Relaxed structures: Pm-3m AuZn(100) on Fm-3m CaS(100)

8 cells of AuZn(100) on 5 of CaS(100), with [01-1] along [01-3]; the film is strained by +1.2% and +1.2% in the plane and −2.0% along its normal. The learned potential PET-MAD placed the film on the substrate, for up to three pairs of terminations. DFT then relaxed up to 6 Å on each side of the interface, with the rest of the substrate held and the rest of the film rigid, and the same atoms of each slab alone.

The interface (32 Au, 35 Ca, 35 S and 32 Zn atoms), relaxed in r2SCAN+rVV10:
134
Lattice="4.0193 8.0386 0 -8.0386 4.0193 0 0 0 43.2" pbc="T T F"
S -2.006 2.008 6.515
S -6.026 6.027 6.515
S -2.006 6.027 6.515
S 2.013 6.027 6.515
S -2.006 10.046 6.515
Ca -4.016 4.017 6.596
Ca 0.003 4.017 6.596
Ca -4.016 8.036 6.596
Ca 0.003 8.036 6.596
Ca -4.016 12.055 6.596
S 0 -0.001 9.39
Ca -2.007 2.009 9.355
S -4.019 4.019 9.39
S 0 4.019 9.39
Ca -6.027 6.028 9.355
Ca -2.007 6.028 9.355
Ca 2.012 6.028 9.355
S -4.019 8.038 9.39
S 0 8.038 9.39
Ca -2.007 10.047 9.355
Ca 0 0 12.213
S -2.01 2.01 12.213
Ca -4.019 4.019 12.213
Ca 0 4.019 12.213
S -6.029 6.029 12.213
S -2.01 6.029 12.213
S 2.01 6.029 12.213
Ca -4.019 8.039 12.213
Ca 0 8.039 12.213
S -2.01 10.048 12.213
S 0 0 15.055
Ca -2.01 2.01 15.055
S -4.019 4.019 15.055
S 0 4.019 15.055
Ca -6.029 6.029 15.055
Ca -2.01 6.029 15.055
Ca 2.01 6.029 15.055
S -4.019 8.039 15.055
S 0 8.039 15.055
Ca -2.01 10.048 15.055
Ca 0 0 17.897
S -2.01 2.01 17.897
Ca -4.019 4.019 17.897
Ca 0 4.019 17.897
S -6.029 6.029 17.897
S -2.01 6.029 17.897
S 2.01 6.029 17.897
Ca -4.019 8.039 17.897
Ca 0 8.039 17.897
S -2.01 10.048 17.897
Ca -1.996 2.024 20.725
Ca -6.019 6.016 20.735
Ca -2.016 6.031 20.651
Ca 1.988 6.036 20.748
Ca -2.024 10.029 20.747
S -4.021 12.049 20.723
S -4.024 3.995 20.759
S 0.014 4.019 20.752
S -4.046 8.044 20.759
S 0.004 8.061 20.752
S -2.011 6.051 23.334
Ca -4.016 12.044 23.517
S -1.928 2.027 23.568
Ca 0.024 4.066 23.644
S -6.018 5.963 23.576
S 1.953 6.106 23.634
Ca -0.031 8.092 23.618
S -2.079 9.992 23.631
Ca -3.979 3.977 23.654
Ca -4.096 7.99 23.657
Zn -1.966 6.11 25.587
Zn -1.582 2.363 25.986
Zn -5.696 5.393 26.026
Zn 1.218 6.376 26.11
Zn -2.57 9.447 26.088
Zn 1.876 3.922 26.51
Zn -7.912 3.956 26.472
Zn -0.003 9.937 26.514
Au -3.423 4.333 26.735
Au -0.519 4.541 26.872
Au -3.797 7.239 26.886
Au -0.861 7.661 27.241
Au 1.886 8.481 27.616
Au -4.775 9.841 27.642
Au 0.607 2.079 27.83
Au -5.856 3.157 27.834
Zn -1.66 2.927 28.777
Zn -4.952 5.351 28.83
Zn -2.155 5.837 28.798
Zn -2.814 8.802 29.04
Zn 0.922 6.528 29.083
Zn -6.051 7.935 29.212
Zn -0.064 9.741 29.208
Zn -4.031 11.906 29.254
Au -0.3 4.651 30.389
Au -3.223 3.961 30.52
Au -0.999 7.672 30.546
Au -3.968 6.919 30.592
Au 1.978 8.879 30.609
Au -5.026 9.865 30.644
Au -7.03 5.881 30.663
Au -2.017 10.849 30.672
Zn -1.046 2.828 32.128
Zn -5.065 4.838 32.128
Zn -2.05 5.842 32.128
Zn 0.964 6.847 32.128
Zn -6.07 7.852 32.128
Zn -3.055 8.857 32.128
Zn -0.041 9.862 32.128
Zn -4.06 11.871 32.128
Au -3.055 3.833 33.637
Au -0.04 4.838 33.637
Au -7.074 5.843 33.637
Au -4.06 6.848 33.637
Au -1.045 7.852 33.637
Au 1.969 8.857 33.637
Au -5.064 9.862 33.637
Au -2.05 10.867 33.637
Zn -1.052 2.825 35.278
Zn -5.071 4.835 35.278
Zn -2.056 5.84 35.278
Zn 0.958 6.844 35.278
Zn -6.076 7.849 35.278
Zn -3.061 8.854 35.278
Zn -0.047 9.859 35.278
Zn -4.066 11.868 35.278
Au -3.064 3.828 36.647
Au -0.05 4.832 36.647
Au -7.083 5.837 36.647
Au -4.069 6.842 36.647
Au -1.055 7.847 36.647
Au 1.96 8.852 36.647
Au -5.074 9.857 36.647
Au -2.059 10.861 36.647

The strained slab of Pm-3m AuZn(100) alone (32 Au and 32 Zn atoms), relaxed in r2SCAN+rVV10:
64
Lattice="4.0193 8.0386 0 -8.0386 4.0193 0 0 0 24" pbc="T T F"
Zn -5.547 5.074 6.711
Zn 1.211 7.316 6.734
Zn -5.576 7.579 6.718
Zn -0.29 9.348 6.729
Zn -0.198 0.193 6.957
Zn -2.902 8.439 6.958
Zn -1.156 3.135 7.114
Zn -1.934 5.487 7.115
Au -3.623 3.627 7.617
Au 0.53 4.997 7.629
Au -4.882 9.887 7.833
Au -2.232 10.805 7.823
Au -2.136 1.153 8.422
Au 0.815 2.113 8.408
Au -3.9 6.511 8.413
Au -0.96 7.474 8.418
Zn -5.244 4.667 9.687
Zn 1.219 6.811 9.693
Zn -5.881 7.974 9.691
Zn -3.052 8.86 9.735
Zn -0.294 9.855 9.686
Zn -4.05 11.826 9.734
Zn -1.092 2.977 10.014
Zn -1.989 5.646 10.016
Au -3.236 3.743 11.249
Au 0.152 4.877 11.254
Au -7.056 5.818 11.328
Au -4.064 6.823 11.329
Au -1.028 7.835 11.329
Au 1.967 8.827 11.33
Au -5.004 9.85 11.326
Au -2.097 10.833 11.329
Zn -1.036 2.804 12.835
Zn -5.056 4.814 12.835
Zn -2.041 5.819 12.835
Zn 0.973 6.824 12.835
Zn -6.061 7.828 12.835
Zn -3.046 8.833 12.835
Zn -0.031 9.838 12.835
Zn -4.051 11.848 12.835
Au -3.046 3.81 14.345
Au -0.031 4.814 14.345
Au -7.065 5.819 14.345
Au -4.05 6.824 14.345
Au -1.036 7.829 14.345
Au 1.979 8.834 14.345
Au -5.055 9.838 14.345
Au -2.041 10.843 14.345
Zn -1.042 2.801 15.986
Zn -5.062 4.811 15.986
Zn -2.047 5.816 15.986
Zn 0.967 6.821 15.986
Zn -6.066 7.826 15.986
Zn -3.052 8.83 15.986
Zn -0.038 9.835 15.986
Zn -4.057 11.845 15.986
Au -3.055 3.804 17.354
Au -0.041 4.809 17.354
Au -7.074 5.814 17.354
Au -4.06 6.819 17.354
Au -1.045 7.823 17.354
Au 1.969 8.828 17.354
Au -5.065 9.833 17.354
Au -2.05 10.838 17.354

The interface (32 Au, 35 Ca, 35 S and 32 Zn atoms), relaxed in r2SCAN+rVV10:
134
Lattice="4.0193 8.0386 0 -8.0386 4.0193 0 0 0 44.8" pbc="T T F"
S -2.006 2.008 7.281
S -6.026 6.027 7.281
S -2.006 6.027 7.281
S 2.013 6.027 7.281
S -2.006 10.046 7.281
Ca -4.016 4.017 7.362
Ca 0.003 4.017 7.362
Ca -4.016 8.036 7.362
Ca 0.003 8.036 7.362
Ca -4.016 12.055 7.362
Ca -2.007 2.009 10.121
Ca -6.027 6.028 10.121
Ca -2.007 6.028 10.121
Ca 2.012 6.028 10.121
Ca -2.007 10.047 10.121
S 0 -0.001 10.155
S -4.019 4.019 10.155
S 0 4.019 10.155
S -4.019 8.038 10.155
S 0 8.038 10.155
Ca 0 0 12.978
S -2.01 2.01 12.978
Ca -4.019 4.019 12.978
Ca 0 4.019 12.978
S -6.029 6.029 12.978
S -2.01 6.029 12.978
S 2.01 6.029 12.978
Ca -4.019 8.039 12.978
Ca 0 8.039 12.978
S -2.01 10.048 12.978
S 0 0 15.82
Ca -2.01 2.01 15.82
S -4.019 4.019 15.82
S 0 4.019 15.82
Ca -6.029 6.029 15.82
Ca -2.01 6.029 15.82
Ca 2.01 6.029 15.82
S -4.019 8.039 15.82
S 0 8.039 15.82
Ca -2.01 10.048 15.82
Ca 0 0 18.662
S -2.01 2.01 18.662
Ca -4.019 4.019 18.662
Ca 0 4.019 18.662
S -6.029 6.029 18.662
S -2.01 6.029 18.662
S 2.01 6.029 18.662
Ca -4.019 8.039 18.662
Ca 0 8.039 18.662
S -2.01 10.048 18.662
S -0.004 0.002 21.504
Ca -2.014 2.009 21.516
S -4.02 4.011 21.503
S -0.001 4.018 21.522
Ca -6.024 6.034 21.498
Ca -2.005 6.021 21.48
Ca 2.006 6.031 21.479
S -4.018 8.036 21.516
S -0.004 8.036 21.519
Ca -2.019 10.038 21.504
Ca -0.001 0.043 24.344
Ca -4.042 3.981 24.341
S -5.995 6.044 24.294
S -1.983 5.984 24.291
S 1.988 6.065 24.285
S -2.059 10.014 24.326
S -2.029 2.008 24.381
Ca 0.035 3.993 24.398
Ca -4.024 8.027 24.388
Ca -0.03 8.049 24.388
Au -1.748 5.858 26.782
Au 1.957 6.258 26.78
Au -2.129 8.854 27.036
Au -3.431 1.888 27.086
Au -5.704 7.337 27.107
Au -0.357 2.247 27.161
Au -4.378 4.687 27.258
Au -3.447 11.507 27.252
Zn 0.289 4.648 28.033
Zn -0.101 7.521 27.982
Zn -2.212 3.734 28.406
Zn -3.464 6.886 28.425
Zn 2.401 8.394 28.353
Zn -4.353 9.322 28.443
Zn -5.367 2.73 28.664
Zn -6.452 5.385 28.701
Au -1.389 5.814 29.813
Au 1.573 6.358 29.81
Au 0.674 9.647 30.045
Au -0.448 2.474 30.088
Au -5.574 7.52 30.107
Au -2.262 8.663 30.079
Au -4.258 4.702 30.173
Au -3.547 11.457 30.168
Zn -2.322 3.636 31.52
Zn 0.475 4.601 31.463
Zn -3.344 6.685 31.526
Zn -0.281 7.559 31.467
Zn 2.532 8.488 31.513
Zn -4.488 9.493 31.528
Zn -1.352 10.659 31.539
Zn -6.453 5.497 31.551
Au -0.395 2.555 33.087
Au -4.414 4.564 33.087
Au -1.4 5.569 33.087
Au 1.615 6.574 33.087
Au -5.419 7.579 33.087
Au -2.405 8.584 33.087
Au 0.61 9.589 33.087
Au -3.409 11.598 33.087
Zn -2.406 3.562 34.572
Zn 0.609 4.567 34.572
Zn -6.425 5.572 34.572
Zn -3.411 6.576 34.572
Zn -0.396 7.581 34.572
Zn 2.618 8.586 34.572
Zn -4.416 9.591 34.572
Zn -1.401 10.596 34.572
Au -0.398 2.556 36.174
Au -4.418 4.566 36.174
Au -1.403 5.57 36.174
Au 1.611 6.575 36.174
Au -5.422 7.58 36.174
Au -2.408 8.585 36.174
Au 0.606 9.59 36.174
Au -3.413 11.599 36.174
Zn -2.41 3.563 37.478
Zn 0.605 4.568 37.478
Zn -6.429 5.572 37.478
Zn -3.415 6.577 37.478
Zn -0.4 7.582 37.478
Zn 2.614 8.587 37.478
Zn -4.42 9.592 37.478
Zn -1.405 10.597 37.478

The strained slab of Pm-3m AuZn(100) alone (32 Au and 32 Zn atoms), relaxed in r2SCAN+rVV10:
64
Lattice="4.0193 8.0386 0 -8.0386 4.0193 0 0 0 24" pbc="T T F"
Zn -1.405 10.584 6.534
Au -2.985 1.825 6.913
Au -3.909 4.588 6.918
Au -2.92 8.54 6.915
Au -3.844 11.303 6.918
Au -0.13 2.258 7.126
Au -1.359 5.949 7.128
Au 1.341 6.844 7.126
Au -5.469 7.175 7.127
Zn -6.202 4.87 8.06
Zn -0.625 8.257 8.052
Zn 0.605 4.551 8.208
Zn -2.038 3.674 8.398
Zn -4.789 9.449 8.398
Zn -3.413 6.566 8.597
Zn 2.611 8.572 8.593
Au -4.382 4.47 9.959
Au -2.439 8.659 9.957
Au 0.582 9.669 9.957
Au -3.398 11.494 9.959
Au -0.322 2.557 10.077
Au -1.328 5.592 10.077
Au 1.532 6.542 10.076
Au -5.502 7.527 10.075
Zn -6.397 5.454 11.439
Zn -0.43 7.667 11.438
Zn -2.397 3.551 11.489
Zn 0.605 4.55 11.544
Zn -3.413 6.564 11.455
Zn 2.612 8.57 11.457
Zn -4.429 9.566 11.488
Zn -1.405 10.583 11.461
Au -0.399 2.54 13.029
Au -4.418 4.55 13.029
Au -1.403 5.554 13.029
Au 1.611 6.559 13.029
Au -5.423 7.564 13.029
Au -2.408 8.569 13.029
Au 0.606 9.574 13.029
Au -3.413 11.583 13.029
Zn -2.409 3.547 14.514
Zn 0.605 4.552 14.514
Zn -6.429 5.556 14.514
Zn -3.414 6.561 14.514
Zn -0.4 7.566 14.514
Zn 2.615 8.571 14.514
Zn -4.419 9.576 14.514
Zn -1.405 10.581 14.514
Au -0.402 2.541 16.116
Au -4.421 4.551 16.116
Au -1.407 5.555 16.116
Au 1.608 6.56 16.116
Au -5.426 7.565 16.116
Au -2.412 8.57 16.116
Au 0.603 9.575 16.116
Au -3.416 11.584 16.116
Zn -2.413 3.548 17.42
Zn 0.601 4.553 17.42
Zn -6.433 5.557 17.42
Zn -3.418 6.562 17.42
Zn -0.404 7.567 17.42
Zn 2.611 8.572 17.42
Zn -4.423 9.577 17.42
Zn -1.409 10.582 17.42
